Relaxed structures: Ibam SiS2(010) on C2/m As2Te3(001)

3 cells of SiS2(010) on 3 of As2Te3(001), with [10-1] along [1-10]; the film is strained by +0.1% and −4.5% in the plane and +2.6% along its normal. The learned potential PET-MAD placed the film on the substrate, for up to three pairs of terminations. DFT then relaxed up to 6 Å on each side of the interface, with the rest of the substrate held and the rest of the film rigid, and the same atoms of each slab alone.

The strained slab of Ibam SiS2(010) alone (48 S and 24 Si atoms), relaxed in r2SCAN+rVV10:
72
Lattice="2.0108 7.3267 0 -12.0649 0 0 0 0 30.24" pbc="T T F"
S -5.245 1.508 6.57
S -8.673 2.363 6.568
S -0.555 3.951 6.57
S -3.981 4.804 6.567
S -7.927 6.393 6.57
S 0.711 7.247 6.567
Si -9.307 0.716 7.741
Si -6.96 1.937 7.739
Si -4.615 3.158 7.74
Si -2.268 4.38 7.739
Si 0.077 5.601 7.741
Si -9.641 6.822 7.739
S -7.59 0.287 8.906
S -11.021 1.147 8.905
S -2.898 2.728 8.905
S -6.329 3.588 8.905
S -10.272 5.171 8.905
S -1.639 6.031 8.906
S -1.549 0.284 11.526
S -4.991 1.154 11.526
S -8.922 2.727 11.526
S -0.3 3.597 11.526
S -4.23 5.169 11.526
S -7.673 6.039 11.526
Si -3.271 0.72 12.681
Si -0.923 1.94 12.688
Si -10.644 3.163 12.681
Si -8.297 4.382 12.688
Si -5.952 5.605 12.681
Si -3.605 6.824 12.688
S -11.267 1.505 13.842
S -2.644 2.375 13.844
S -6.575 3.947 13.842
S -10.017 4.818 13.844
S -1.883 6.39 13.842
S -5.325 7.26 13.844
S -5.236 1.506 16.399
S -8.678 2.375 16.399
S -0.544 3.948 16.399
S -3.986 4.818 16.399
S -7.917 6.39 16.399
S 0.706 7.26 16.399
Si -9.302 0.718 17.561
Si -6.957 1.942 17.553
Si -4.61 3.161 17.561
Si -2.265 4.384 17.553
Si 0.082 5.603 17.561
Si -9.639 6.826 17.553
S -7.58 0.284 18.715
S -11.023 1.154 18.716
S -2.888 2.726 18.715
S -6.331 3.597 18.716
S -10.261 5.168 18.715
S -1.639 6.039 18.716
S -1.558 0.286 21.334
S -4.989 1.147 21.335
S -8.931 2.728 21.334
S -0.297 3.589 21.335
S -4.239 5.17 21.334
S -7.67 6.031 21.335
Si -3.274 0.715 22.499
Si -0.927 1.936 22.501
Si -10.647 3.157 22.499
Si -8.3 4.379 22.501
Si -5.955 5.6 22.499
Si -3.608 6.821 22.501
S -11.277 1.508 23.67
S -2.64 2.361 23.673
S -6.585 3.95 23.67
S -10.013 4.803 23.673
S -1.894 6.392 23.67
S -5.321 7.245 23.673
